Relaxed structures from a DFT study of an adlayer of atomic F on Pt(111)

They can include metastable forms and reference structures, such as a clean host or a free molecule. Learned potentials proposed many of the starting structures, and made any amorphous part.

A slab (F9Pt76), relaxed in rev-vdW-DF2 with the first 38 atoms held:
85
Lattice="12.1874 0 0 -6.0937 10.5546 0 0 0 22.5" pbc="T T F"
Pt 0 0 6
Pt 4.811 0.555 6
Pt 9.622 1.111 6
Pt 2.245 1.667 6
Pt 7.056 2.222 6
Pt -0.321 2.777 6
Pt 4.49 3.333 6
Pt 9.301 3.889 6
Pt 1.924 4.444 6
Pt 6.735 5 6
Pt -0.641 5.555 6
Pt 4.169 6.111 6
Pt -3.207 6.666 6
Pt 1.604 7.222 6
Pt 6.414 7.777 6
Pt -0.962 8.333 6
Pt 3.849 8.888 6
Pt -3.528 9.444 6
Pt 1.283 9.999 6
Pt 3.207 0.37 8.283
Pt 8.018 0.926 8.283
Pt 0.641 1.481 8.283
Pt 5.452 2.037 8.283
Pt 10.263 2.592 8.283
Pt 2.886 3.148 8.283
Pt 7.697 3.703 8.283
Pt 0.321 4.259 8.283
Pt 5.132 4.814 8.283
Pt -2.245 5.37 8.283
Pt 2.566 5.925 8.283
Pt 7.377 6.481 8.283
Pt 0 7.036 8.283
Pt 4.811 7.592 8.283
Pt -2.566 8.147 8.283
Pt 2.245 8.703 8.283
Pt -5.132 9.258 8.283
Pt -0.321 9.814 8.283
Pt 4.49 10.369 8.283
Pt 6.456 0.763 10.529
Pt 11.246 1.336 10.506
Pt 3.855 1.893 10.528
Pt 1.315 2.985 10.524
Pt 6.125 3.55 10.501
Pt 8.363 5.209 10.52
Pt 0.973 5.781 10.521
Pt -1.573 6.888 10.54
Pt 3.211 7.439 10.495
Pt -4.169 8.009 10.533
Pt 5.49 9.118 10.534
Pt -1.908 9.655 10.497
Pt 2.891 10.231 10.528
Pt -1.282 4.13 10.564
Pt 3.576 4.651 10.555
Pt 5.762 6.357 10.566
Pt 1.622 0.212 10.666
Pt 8.679 2.427 10.666
Pt 0.656 8.538 10.664
Pt 4.88 0.699 12.712
Pt -3.164 6.784 12.737
Pt 3.914 9.026 12.713
Pt 7.14 2.414 12.848
Pt -0.241 2.946 12.762
Pt 4.55 3.569 12.82
Pt 1.966 4.57 12.751
Pt 6.808 5.17 12.765
Pt -0.551 5.725 12.845
Pt 4.282 6.302 12.829
Pt -0.871 8.51 12.848
Pt 0.102 0.193 12.856
Pt 9.713 1.317 12.858
Pt 2.347 1.86 12.89
Pt 9.372 4.066 12.898
Pt 1.679 7.417 12.851
Pt 6.512 7.965 12.867
Pt -3.448 9.643 12.857
Pt 1.376 10.201 12.88
F 10.905 0.568 14.492
F 5.793 2.78 14.476
F 2.834 6.702 14.487
F -2.235 8.89 14.486
F 2.385 1.901 14.839
F 9.251 4.06 14.838
F -0.443 5.765 14.788
F 6.474 7.935 14.817
F 1.394 10.211 14.825

A slab (F9Pt76), relaxed in rev-vdW-DF2 with the first 38 atoms held:
85
Lattice="12.1874 0 0 -6.0937 10.5546 0 0 0 22.5" pbc="T T F"
Pt 0 0 6
Pt 4.811 0.555 6
Pt 9.622 1.111 6
Pt 2.245 1.667 6
Pt 7.056 2.222 6
Pt -0.321 2.777 6
Pt 4.49 3.333 6
Pt 9.301 3.889 6
Pt 1.924 4.444 6
Pt 6.735 5 6
Pt -0.641 5.555 6
Pt 4.169 6.111 6
Pt -3.207 6.666 6
Pt 1.604 7.222 6
Pt 6.414 7.777 6
Pt -0.962 8.333 6
Pt 3.849 8.888 6
Pt -3.528 9.444 6
Pt 1.283 9.999 6
Pt 3.207 0.37 8.283
Pt 8.018 0.926 8.283
Pt 0.641 1.481 8.283
Pt 5.452 2.037 8.283
Pt 10.263 2.592 8.283
Pt 2.886 3.148 8.283
Pt 7.697 3.703 8.283
Pt 0.321 4.259 8.283
Pt 5.132 4.814 8.283
Pt -2.245 5.37 8.283
Pt 2.566 5.925 8.283
Pt 7.377 6.481 8.283
Pt 0 7.036 8.283
Pt 4.811 7.592 8.283
Pt -2.566 8.147 8.283
Pt 2.245 8.703 8.283
Pt -5.132 9.258 8.283
Pt -0.321 9.814 8.283
Pt 4.49 10.369 8.283
Pt 6.453 0.726 10.525
Pt 11.214 1.28 10.519
Pt 3.873 1.845 10.496
Pt 1.295 2.941 10.497
Pt -1.26 4.074 10.53
Pt 3.544 4.607 10.496
Pt 8.356 5.169 10.508
Pt 5.797 6.279 10.509
Pt 3.218 7.385 10.526
Pt 0.652 8.49 10.534
Pt 5.464 9.07 10.486
Pt -1.914 9.591 10.527
Pt 1.649 0.186 10.561
Pt 8.66 2.364 10.571
Pt 0.953 5.742 10.563
Pt -4.163 7.956 10.58
Pt 6.103 3.519 10.652
Pt -1.606 6.849 10.675
Pt 2.897 10.144 10.679
Pt 4.842 0.521 12.699
Pt 1.96 4.385 12.745
Pt 4.223 5.977 12.738
Pt 6.48 7.79 12.742
Pt 2.288 1.574 12.812
Pt -0.23 2.701 12.787
Pt 4.578 3.252 12.845
Pt 9.375 3.804 12.76
Pt 6.795 4.898 12.836
Pt 1.701 7.126 12.815
Pt 3.916 8.897 12.82
Pt 1.36 9.911 12.843
Pt -6.035 10.54 12.767
Pt 9.712 1.092 12.916
Pt 7.13 2.123 12.891
Pt -0.578 5.419 12.914
Pt -3.11 6.547 12.866
Pt -0.909 8.205 12.857
Pt -3.455 9.36 12.867
F 5.021 8.058 14.434
F -0.006 9.328 14.441
F 3.38 2.637 14.492
F 7.789 5.881 14.484
F 6.975 2.095 14.827
F 1.889 7.165 14.753
F -3.419 9.44 14.812
F 9.884 1.136 14.853
F -0.619 5.349 14.855

A slab (F12Pt76), relaxed in rev-vdW-DF2 with the first 38 atoms held:
88
Lattice="12.1874 0 0 -6.0937 10.5546 0 0 0 22.5" pbc="T T F"
Pt 0 0 6
Pt 4.811 0.555 6
Pt 9.622 1.111 6
Pt 2.245 1.667 6
Pt 7.056 2.222 6
Pt -0.321 2.777 6
Pt 4.49 3.333 6
Pt 9.301 3.889 6
Pt 1.924 4.444 6
Pt 6.735 5 6
Pt -0.641 5.555 6
Pt 4.169 6.111 6
Pt -3.207 6.666 6
Pt 1.604 7.222 6
Pt 6.414 7.777 6
Pt -0.962 8.333 6
Pt 3.849 8.888 6
Pt -3.528 9.444 6
Pt 1.283 9.999 6
Pt 3.207 0.37 8.283
Pt 8.018 0.926 8.283
Pt 0.641 1.481 8.283
Pt 5.452 2.037 8.283
Pt 10.263 2.592 8.283
Pt 2.886 3.148 8.283
Pt 7.697 3.703 8.283
Pt 0.321 4.259 8.283
Pt 5.132 4.814 8.283
Pt -2.245 5.37 8.283
Pt 2.566 5.925 8.283
Pt 7.377 6.481 8.283
Pt 0 7.036 8.283
Pt 4.811 7.592 8.283
Pt -2.566 8.147 8.283
Pt 2.245 8.703 8.283
Pt -5.132 9.258 8.283
Pt -0.321 9.814 8.283
Pt 4.49 10.369 8.283
Pt 1.599 0.171 10.509
Pt 11.217 1.273 10.54
Pt 3.864 1.848 10.509
Pt 8.65 2.394 10.507
Pt 1.286 2.967 10.5
Pt 6.09 3.513 10.512
Pt -1.278 4.082 10.505
Pt 8.336 5.199 10.514
Pt 3.223 7.407 10.514
Pt 0.642 8.526 10.512
Pt -1.913 9.621 10.515
Pt 2.886 10.19 10.517
Pt 3.538 4.634 10.583
Pt 0.965 5.727 10.55
Pt 5.787 6.296 10.617
Pt -1.598 6.853 10.585
Pt -4.162 7.975 10.615
Pt 5.452 9.068 10.62
Pt 6.417 0.737 10.709
Pt 2.207 1.704 12.714
Pt 9.366 3.878 12.717
Pt 1.589 7.185 12.732
Pt 0.039 0.031 12.84
Pt 4.827 0.519 12.837
Pt 9.633 1.154 12.8
Pt 7.025 2.212 12.844
Pt -0.312 2.775 12.762
Pt 4.467 3.305 12.796
Pt 1.916 4.429 12.833
Pt 6.685 5.021 12.784
Pt -0.63 5.531 12.836
Pt 4.135 6.136 12.84
Pt -3.215 6.612 12.836
Pt -0.932 8.306 12.8
Pt 3.905 8.925 12.792
Pt -3.522 9.383 12.795
Pt 1.31 10.029 12.843
Pt 6.417 7.783 12.907
F 3.46 0.031 14.404
F 7.309 3.643 14.394
F 2.391 9.11 14.417
F 9.533 1.272 14.739
F 4.532 3.128 14.725
F -0.777 8.43 14.729
F 0.245 0.233 14.756
F 1.867 4.246 14.754
F -0.666 5.4 14.761
F 3.991 6.276 14.758
F -3.278 6.457 14.755
F 6.413 7.825 14.827

A slab (F12Pt76), relaxed in rev-vdW-DF2 with the first 38 atoms held:
88
Lattice="12.1874 0 0 -6.0937 10.5546 0 0 0 22.5" pbc="T T F"
Pt 0 0 6
Pt 4.811 0.555 6
Pt 9.622 1.111 6
Pt 2.245 1.667 6
Pt 7.056 2.222 6
Pt -0.321 2.777 6
Pt 4.49 3.333 6
Pt 9.301 3.889 6
Pt 1.924 4.444 6
Pt 6.735 5 6
Pt -0.641 5.555 6
Pt 4.169 6.111 6
Pt -3.207 6.666 6
Pt 1.604 7.222 6
Pt 6.414 7.777 6
Pt -0.962 8.333 6
Pt 3.849 8.888 6
Pt -3.528 9.444 6
Pt 1.283 9.999 6
Pt 3.207 0.37 8.283
Pt 8.018 0.926 8.283
Pt 0.641 1.481 8.283
Pt 5.452 2.037 8.283
Pt 10.263 2.592 8.283
Pt 2.886 3.148 8.283
Pt 7.697 3.703 8.283
Pt 0.321 4.259 8.283
Pt 5.132 4.814 8.283
Pt -2.245 5.37 8.283
Pt 2.566 5.925 8.283
Pt 7.377 6.481 8.283
Pt 0 7.036 8.283
Pt 4.811 7.592 8.283
Pt -2.566 8.147 8.283
Pt 2.245 8.703 8.283
Pt -5.132 9.258 8.283
Pt -0.321 9.814 8.283
Pt 4.49 10.369 8.283
Pt 6.434 0.727 10.511
Pt 11.268 1.263 10.513
Pt 8.682 2.37 10.499
Pt -1.219 4.066 10.511
Pt 8.384 5.168 10.487
Pt 5.806 6.254 10.493
Pt 3.226 7.366 10.492
Pt 0.653 8.483 10.497
Pt 5.451 9.046 10.547
Pt -1.923 9.589 10.519
Pt 1.629 0.154 10.593
Pt 3.853 1.849 10.561
Pt 1.304 2.947 10.639
Pt 6.125 3.493 10.593
Pt 3.552 4.61 10.614
Pt 0.983 5.732 10.625
Pt -4.168 7.945 10.569
Pt 2.902 10.182 10.589
Pt -1.591 6.849 10.652
Pt 4.875 0.45 12.73
Pt 9.4 3.765 12.686
Pt 9.711 0.938 12.81
Pt 7.17 2.057 12.832
Pt -0.2 2.629 12.815
Pt 6.871 4.795 12.783
Pt 4.315 5.913 12.784
Pt 1.724 7.036 12.797
Pt 6.561 7.624 12.769
Pt -0.85 8.157 12.845
Pt 3.956 8.745 12.761
Pt 1.356 9.887 12.762
Pt -5.99 10.384 12.822
Pt 2.343 1.525 12.874
Pt 4.601 3.181 12.883
Pt 2.027 4.307 12.929
Pt -0.531 5.389 12.903
Pt -3.053 6.491 12.855
Pt -3.398 9.278 12.854
F 10.658 2.058 14.416
F 5.331 6.864 14.413
F 2.702 7.986 14.425
F 7.973 5.728 14.463
F 0.041 9.148 14.457
F 6.027 10.252 14.745
F 2.328 1.514 14.796
F 7.372 2.026 14.764
F 4.704 3.257 14.805
F 2.065 4.515 14.842
F -0.79 5.317 14.822
F -3.268 9.182 14.781

A slab (F12Pt76), relaxed in rev-vdW-DF2 with the first 38 atoms held:
88
Lattice="12.1874 0 0 -6.0937 10.5546 0 0 0 22.5" pbc="T T F"
Pt 0 0 6
Pt 4.811 0.555 6
Pt 9.622 1.111 6
Pt 2.245 1.667 6
Pt 7.056 2.222 6
Pt -0.321 2.777 6
Pt 4.49 3.333 6
Pt 9.301 3.889 6
Pt 1.924 4.444 6
Pt 6.735 5 6
Pt -0.641 5.555 6
Pt 4.169 6.111 6
Pt -3.207 6.666 6
Pt 1.604 7.222 6
Pt 6.414 7.777 6
Pt -0.962 8.333 6
Pt 3.849 8.888 6
Pt -3.528 9.444 6
Pt 1.283 9.999 6
Pt 3.207 0.37 8.283
Pt 8.018 0.926 8.283
Pt 0.641 1.481 8.283
Pt 5.452 2.037 8.283
Pt 10.263 2.592 8.283
Pt 2.886 3.148 8.283
Pt 7.697 3.703 8.283
Pt 0.321 4.259 8.283
Pt 5.132 4.814 8.283
Pt -2.245 5.37 8.283
Pt 2.566 5.925 8.283
Pt 7.377 6.481 8.283
Pt 0 7.036 8.283
Pt 4.811 7.592 8.283
Pt -2.566 8.147 8.283
Pt 2.245 8.703 8.283
Pt -5.132 9.258 8.283
Pt -0.321 9.814 8.283
Pt 4.49 10.369 8.283
Pt 1.614 0.177 10.515
Pt 6.413 0.746 10.517
Pt 11.219 1.281 10.509
Pt 8.65 2.384 10.541
Pt 1.297 2.959 10.51
Pt 6.084 3.505 10.507
Pt -1.279 4.077 10.501
Pt 3.523 4.623 10.512
Pt 8.344 5.192 10.505
Pt 5.771 6.309 10.514
Pt 0.658 8.518 10.514
Pt -1.924 9.637 10.512
Pt 0.973 5.745 10.583
Pt -1.601 6.838 10.551
Pt 3.222 7.407 10.618
Pt -4.163 7.964 10.585
Pt 5.459 9.085 10.615
Pt 2.885 10.18 10.621
Pt 3.85 1.847 10.709
Pt -0.36 2.815 12.716
Pt 6.8 4.988 12.717
Pt -0.978 8.295 12.732
Pt 4.838 0.585 12.844
Pt 9.659 1.142 12.842
Pt 2.261 1.63 12.838
Pt 7.066 2.265 12.801
Pt 4.458 3.324 12.843
Pt 9.309 3.884 12.763
Pt 1.901 4.415 12.797
Pt -0.651 5.539 12.833
Pt 4.119 6.132 12.785
Pt -3.196 6.642 12.836
Pt 1.568 7.247 12.84
Pt 6.406 7.724 12.836
Pt -3.498 9.417 12.801
Pt 1.337 10.035 12.793
Pt 6.099 10.494 12.795
Pt 3.85 8.894 12.907
F 0.896 1.148 14.404
F 4.74 4.765 14.393
F -0.169 10.224 14.418
F 6.965 2.386 14.74
F 1.963 4.235 14.725
F -3.344 9.543 14.729
F 9.862 1.336 14.759
F -0.699 5.359 14.755
F -3.231 6.512 14.761
F 1.422 7.388 14.758
F 6.346 7.567 14.755
F 3.849 8.934 14.827

A slab (F12Pt76), relaxed in rev-vdW-DF2 with the first 38 atoms held:
88
Lattice="12.1874 0 0 -6.0937 10.5546 0 0 0 22.5" pbc="T T F"
Pt 0 0 6
Pt 4.811 0.555 6
Pt 9.622 1.111 6
Pt 2.245 1.667 6
Pt 7.056 2.222 6
Pt -0.321 2.777 6
Pt 4.49 3.333 6
Pt 9.301 3.889 6
Pt 1.924 4.444 6
Pt 6.735 5 6
Pt -0.641 5.555 6
Pt 4.169 6.111 6
Pt -3.207 6.666 6
Pt 1.604 7.222 6
Pt 6.414 7.777 6
Pt -0.962 8.333 6
Pt 3.849 8.888 6
Pt -3.528 9.444 6
Pt 1.283 9.999 6
Pt 3.207 0.37 8.283
Pt 8.018 0.926 8.283
Pt 0.641 1.481 8.283
Pt 5.452 2.037 8.283
Pt 10.263 2.592 8.283
Pt 2.886 3.148 8.283
Pt 7.697 3.703 8.283
Pt 0.321 4.259 8.283
Pt 5.132 4.814 8.283
Pt -2.245 5.37 8.283
Pt 2.566 5.925 8.283
Pt 7.377 6.481 8.283
Pt 0 7.036 8.283
Pt 4.811 7.592 8.283
Pt -2.566 8.147 8.283
Pt 2.245 8.703 8.283
Pt -5.132 9.258 8.283
Pt -0.321 9.814 8.283
Pt 4.49 10.369 8.283
Pt 1.596 0.173 10.514
Pt 3.867 1.846 10.507
Pt 8.657 2.396 10.512
Pt 1.278 2.961 10.505
Pt 6.095 3.509 10.519
Pt -1.266 4.081 10.548
Pt 3.558 4.63 10.54
Pt 8.335 5.196 10.514
Pt 0.963 5.739 10.502
Pt 3.227 7.405 10.509
Pt 0.643 8.53 10.511
Pt -1.915 9.624 10.513
Pt 2.894 10.192 10.514
Pt 11.226 1.297 10.586
Pt 5.786 6.295 10.62
Pt -1.604 6.854 10.583
Pt -4.166 7.973 10.62
Pt 5.447 9.069 10.613
Pt 6.423 0.741 10.71
Pt 2.223 1.721 12.716
Pt 9.345 3.887 12.726
Pt 1.597 7.166 12.719
Pt 0.044 0.011 12.837
Pt 4.831 0.526 12.839
Pt 9.626 1.143 12.805
Pt -0.304 2.787 12.834
Pt 4.448 3.313 12.799
Pt 1.928 4.443 12.767
Pt 6.676 5.022 12.793
Pt -0.617 5.547 12.832
Pt 4.123 6.123 12.842
Pt -3.211 6.611 12.838
Pt -0.927 8.317 12.795
Pt 3.896 8.913 12.792
Pt -3.52 9.379 12.791
Pt 1.308 10.027 12.84
Pt 7.017 2.218 12.851
Pt 6.411 7.768 12.906
F 3.435 0.033 14.396
F 7.269 3.624 14.414
F 2.382 9.093 14.411
F 9.461 1.214 14.735
F 4.406 3.179 14.74
F -0.787 8.468 14.722
F 0.241 0.04 14.753
F -0.158 2.827 14.759
F -0.403 5.598 14.751
F 3.873 6.203 14.762
F -3.238 6.429 14.757
F 6.386 7.749 14.827

A slab (F15Pt76), relaxed in rev-vdW-DF2 with the first 38 atoms held:
91
Lattice="12.1874 0 0 -6.0937 10.5546 0 0 0 22.5" pbc="T T F"
Pt 0 0 6
Pt 4.811 0.555 6
Pt 9.622 1.111 6
Pt 2.245 1.667 6
Pt 7.056 2.222 6
Pt -0.321 2.777 6
Pt 4.49 3.333 6
Pt 9.301 3.889 6
Pt 1.924 4.444 6
Pt 6.735 5 6
Pt -0.641 5.555 6
Pt 4.169 6.111 6
Pt -3.207 6.666 6
Pt 1.604 7.222 6
Pt 6.414 7.777 6
Pt -0.962 8.333 6
Pt 3.849 8.888 6
Pt -3.528 9.444 6
Pt 1.283 9.999 6
Pt 3.207 0.37 8.283
Pt 8.018 0.926 8.283
Pt 0.641 1.481 8.283
Pt 5.452 2.037 8.283
Pt 10.263 2.592 8.283
Pt 2.886 3.148 8.283
Pt 7.697 3.703 8.283
Pt 0.321 4.259 8.283
Pt 5.132 4.814 8.283
Pt -2.245 5.37 8.283
Pt 2.566 5.925 8.283
Pt 7.377 6.481 8.283
Pt 0 7.036 8.283
Pt 4.811 7.592 8.283
Pt -2.566 8.147 8.283
Pt 2.245 8.703 8.283
Pt -5.132 9.258 8.283
Pt -0.321 9.814 8.283
Pt 4.49 10.369 8.283
Pt 1.589 0.185 10.493
Pt 6.437 0.745 10.538
Pt 3.85 1.856 10.492
Pt 5.78 6.287 10.491
Pt 3.196 7.394 10.494
Pt 5.446 9.073 10.489
Pt -1.92 9.616 10.492
Pt 11.224 1.3 10.57
Pt 8.67 2.414 10.576
Pt 1.291 2.957 10.591
Pt 6.102 3.518 10.566
Pt -1.275 4.074 10.584
Pt 3.535 4.627 10.581
Pt 8.346 5.192 10.577
Pt 0.962 5.729 10.575
Pt -1.602 6.844 10.578
Pt -4.167 7.977 10.598
Pt 0.639 8.508 10.569
Pt 2.887 10.182 10.568
Pt 4.841 0.552 12.708
Pt 4.143 6.044 12.746
Pt 6.442 7.76 12.744
Pt 3.807 8.915 12.729
Pt 9.616 1.107 12.831
Pt 2.201 1.671 12.758
Pt 7.049 2.223 12.82
Pt -0.334 2.76 12.841
Pt 4.468 3.281 12.805
Pt 9.29 3.892 12.826
Pt 1.912 4.427 12.85
Pt 6.707 5.003 12.794
Pt -0.639 5.565 12.835
Pt 1.614 7.22 12.793
Pt -0.983 8.353 12.804
Pt -3.555 9.419 12.769
Pt 1.265 9.993 12.821
Pt 6.073 10.514 12.764
Pt -3.202 6.659 12.851
F 4.8 7.531 14.291
F 2.859 0.3 14.355
F 9.653 1.013 14.741
F 6.998 2.199 14.731
F 4.384 3.06 14.715
F 9.273 3.906 14.735
F 6.53 5.166 14.704
F -0.628 5.613 14.743
F 1.855 7.262 14.701
F -1.117 8.562 14.711
F 1.254 9.995 14.736
F 6.154 10.265 14.683
F -0.244 2.693 14.751
F 1.994 4.445 14.762
F -3.335 6.813 14.759

A slab (F15Pt76), relaxed in rev-vdW-DF2 with the first 38 atoms held:
91
Lattice="12.1874 0 0 -6.0937 10.5546 0 0 0 22.5" pbc="T T F"
Pt 0 0 6
Pt 4.811 0.555 6
Pt 9.622 1.111 6
Pt 2.245 1.667 6
Pt 7.056 2.222 6
Pt -0.321 2.777 6
Pt 4.49 3.333 6
Pt 9.301 3.889 6
Pt 1.924 4.444 6
Pt 6.735 5 6
Pt -0.641 5.555 6
Pt 4.169 6.111 6
Pt -3.207 6.666 6
Pt 1.604 7.222 6
Pt 6.414 7.777 6
Pt -0.962 8.333 6
Pt 3.849 8.888 6
Pt -3.528 9.444 6
Pt 1.283 9.999 6
Pt 3.207 0.37 8.283
Pt 8.018 0.926 8.283
Pt 0.641 1.481 8.283
Pt 5.452 2.037 8.283
Pt 10.263 2.592 8.283
Pt 2.886 3.148 8.283
Pt 7.697 3.703 8.283
Pt 0.321 4.259 8.283
Pt 5.132 4.814 8.283
Pt -2.245 5.37 8.283
Pt 2.566 5.925 8.283
Pt 7.377 6.481 8.283
Pt 0 7.036 8.283
Pt 4.811 7.592 8.283
Pt -2.566 8.147 8.283
Pt 2.245 8.703 8.283
Pt -5.132 9.258 8.283
Pt -0.321 9.814 8.283
Pt 4.49 10.369 8.283
Pt 1.59 0.185 10.493
Pt 6.437 0.745 10.538
Pt 3.85 1.857 10.492
Pt 5.78 6.287 10.491
Pt 3.197 7.394 10.494
Pt 5.446 9.073 10.489
Pt -1.92 9.617 10.492
Pt 11.225 1.301 10.57
Pt 8.671 2.415 10.576
Pt 1.292 2.958 10.591
Pt 6.103 3.518 10.566
Pt -1.275 4.075 10.584
Pt 3.535 4.628 10.583
Pt 8.346 5.192 10.577
Pt 0.962 5.73 10.575
Pt -1.602 6.845 10.578
Pt -4.166 7.977 10.598
Pt 0.639 8.509 10.569
Pt 2.887 10.183 10.566
Pt 4.84 0.552 12.708
Pt 4.144 6.045 12.746
Pt 6.442 7.761 12.745
Pt 3.807 8.915 12.729
Pt 9.617 1.107 12.83
Pt 2.202 1.671 12.759
Pt 7.05 2.222 12.819
Pt -0.332 2.76 12.841
Pt 4.469 3.281 12.805
Pt 9.291 3.891 12.825
Pt 1.913 4.427 12.85
Pt 6.708 5.002 12.795
Pt -0.638 5.564 12.835
Pt 1.614 7.219 12.793
Pt -0.983 8.353 12.803
Pt -3.555 9.42 12.769
Pt 1.265 9.992 12.819
Pt 6.074 10.514 12.764
Pt -3.202 6.659 12.851
F 4.801 7.52 14.292
F 2.854 0.302 14.357
F 9.654 1.011 14.74
F 7 2.198 14.731
F 4.386 3.061 14.716
F 9.274 3.905 14.734
F 6.533 5.161 14.704
F -0.628 5.613 14.743
F 1.853 7.262 14.701
F -1.117 8.563 14.711
F 1.256 9.994 14.735
F 6.153 10.263 14.683
F -0.244 2.692 14.751
F 1.994 4.446 14.762
F -3.333 6.812 14.759

A slab (F15Pt76), relaxed in rev-vdW-DF2 with the first 38 atoms held:
91
Lattice="12.1874 0 0 -6.0937 10.5546 0 0 0 22.5" pbc="T T F"
Pt 0 0 6
Pt 4.811 0.555 6
Pt 9.622 1.111 6
Pt 2.245 1.667 6
Pt 7.056 2.222 6
Pt -0.321 2.777 6
Pt 4.49 3.333 6
Pt 9.301 3.889 6
Pt 1.924 4.444 6
Pt 6.735 5 6
Pt -0.641 5.555 6
Pt 4.169 6.111 6
Pt -3.207 6.666 6
Pt 1.604 7.222 6
Pt 6.414 7.777 6
Pt -0.962 8.333 6
Pt 3.849 8.888 6
Pt -3.528 9.444 6
Pt 1.283 9.999 6
Pt 3.207 0.37 8.283
Pt 8.018 0.926 8.283
Pt 0.641 1.481 8.283
Pt 5.452 2.037 8.283
Pt 10.263 2.592 8.283
Pt 2.886 3.148 8.283
Pt 7.697 3.703 8.283
Pt 0.321 4.259 8.283
Pt 5.132 4.814 8.283
Pt -2.245 5.37 8.283
Pt 2.566 5.925 8.283
Pt 7.377 6.481 8.283
Pt 0 7.036 8.283
Pt 4.811 7.592 8.283
Pt -2.566 8.147 8.283
Pt 2.245 8.703 8.283
Pt -5.132 9.258 8.283
Pt -0.321 9.814 8.283
Pt 4.49 10.369 8.283
Pt 1.589 0.184 10.493
Pt 6.437 0.745 10.537
Pt 3.849 1.856 10.492
Pt 5.78 6.287 10.491
Pt 3.196 7.393 10.493
Pt 5.445 9.073 10.488
Pt -1.921 9.615 10.492
Pt 11.224 1.3 10.57
Pt 8.67 2.414 10.576
Pt 1.291 2.956 10.592
Pt 6.101 3.518 10.566
Pt -1.276 4.074 10.584
Pt 3.535 4.627 10.583
Pt 8.345 5.191 10.577
Pt 0.962 5.729 10.575
Pt -1.603 6.844 10.579
Pt -4.166 7.976 10.601
Pt 0.638 8.508 10.569
Pt 2.886 10.181 10.568
Pt 4.838 0.55 12.707
Pt 4.141 6.043 12.746
Pt 6.44 7.76 12.745
Pt 3.805 8.913 12.729
Pt 9.613 1.106 12.83
Pt 2.2 1.668 12.761
Pt 7.046 2.221 12.819
Pt -0.335 2.758 12.842
Pt 4.466 3.279 12.806
Pt 9.288 3.89 12.825
Pt 6.705 5.002 12.795
Pt -0.641 5.562 12.835
Pt 1.613 7.217 12.793
Pt -0.985 8.351 12.804
Pt -3.557 9.42 12.771
Pt 1.262 9.991 12.82
Pt 6.071 10.513 12.764
Pt 1.91 4.425 12.851
Pt -3.204 6.658 12.852
F 4.796 7.526 14.292
F 2.839 0.298 14.36
F 9.649 1.013 14.74
F 6.997 2.197 14.731
F 4.382 3.057 14.717
F 9.27 3.905 14.734
F 6.527 5.164 14.704
F -0.63 5.611 14.743
F 1.853 7.261 14.701
F -1.118 8.561 14.712
F 1.253 9.993 14.735
F 6.144 10.26 14.683
F -0.247 2.691 14.751
F 1.991 4.444 14.763
F -3.334 6.809 14.76

A slab (F15Pt76), relaxed in rev-vdW-DF2 with the first 38 atoms held:
91
Lattice="12.1874 0 0 -6.0937 10.5546 0 0 0 22.5" pbc="T T F"
Pt 0 0 6
Pt 4.811 0.555 6
Pt 9.622 1.111 6
Pt 2.245 1.667 6
Pt 7.056 2.222 6
Pt -0.321 2.777 6
Pt 4.49 3.333 6
Pt 9.301 3.889 6
Pt 1.924 4.444 6
Pt 6.735 5 6
Pt -0.641 5.555 6
Pt 4.169 6.111 6
Pt -3.207 6.666 6
Pt 1.604 7.222 6
Pt 6.414 7.777 6
Pt -0.962 8.333 6
Pt 3.849 8.888 6
Pt -3.528 9.444 6
Pt 1.283 9.999 6
Pt 3.207 0.37 8.283
Pt 8.018 0.926 8.283
Pt 0.641 1.481 8.283
Pt 5.452 2.037 8.283
Pt 10.263 2.592 8.283
Pt 2.886 3.148 8.283
Pt 7.697 3.703 8.283
Pt 0.321 4.259 8.283
Pt 5.132 4.814 8.283
Pt -2.245 5.37 8.283
Pt 2.566 5.925 8.283
Pt 7.377 6.481 8.283
Pt 0 7.036 8.283
Pt 4.811 7.592 8.283
Pt -2.566 8.147 8.283
Pt 2.245 8.703 8.283
Pt -5.132 9.258 8.283
Pt -0.321 9.814 8.283
Pt 4.49 10.369 8.283
Pt 8.335 5.163 10.49
Pt 0.966 5.727 10.496
Pt 5.758 6.287 10.495
Pt -1.603 6.848 10.47
Pt 3.218 7.414 10.527
Pt -4.176 7.975 10.488
Pt 0.644 8.532 10.495
Pt 1.615 0.183 10.582
Pt 6.42 0.752 10.579
Pt 11.233 1.297 10.578
Pt 3.858 1.846 10.576
Pt 8.671 2.41 10.58
Pt 1.29 2.951 10.579
Pt 6.101 3.525 10.597
Pt -1.268 4.08 10.588
Pt 3.522 4.614 10.565
Pt 5.46 9.071 10.59
Pt -1.91 9.624 10.586
Pt 2.89 10.197 10.572
Pt -3.2 6.658 12.679
Pt 1.593 7.22 12.716
Pt 4.792 0.533 12.839
Pt 9.607 1.109 12.83
Pt 2.235 1.65 12.832
Pt 7.048 2.205 12.843
Pt -0.335 2.777 12.837
Pt 4.46 3.319 12.834
Pt 9.258 3.905 12.816
Pt 1.877 4.466 12.803
Pt 6.684 4.97 12.766
Pt -0.697 5.537 12.769
Pt 4.129 6.1 12.773
Pt 6.362 7.778 12.758
Pt -1.014 8.326 12.771
Pt 3.815 8.88 12.82
Pt -3.565 9.394 12.814
Pt 1.249 9.959 12.802
Pt 6.084 10.541 12.836
F 6.959 6.402 14.356
F -0.609 6.95 14.412
F 9.595 1.114 14.738
F 2.232 1.663 14.74
F -0.366 2.859 14.746
F 4.485 3.38 14.743
F 9.213 4.251 14.716
F 1.751 4.72 14.707
F 4.205 6.141 14.693
F 3.805 8.812 14.734
F -3.531 9.065 14.718
F 1.166 9.72 14.71
F 6.105 10.474 14.747
F 4.782 0.459 14.75
F 7.058 2.26 14.754
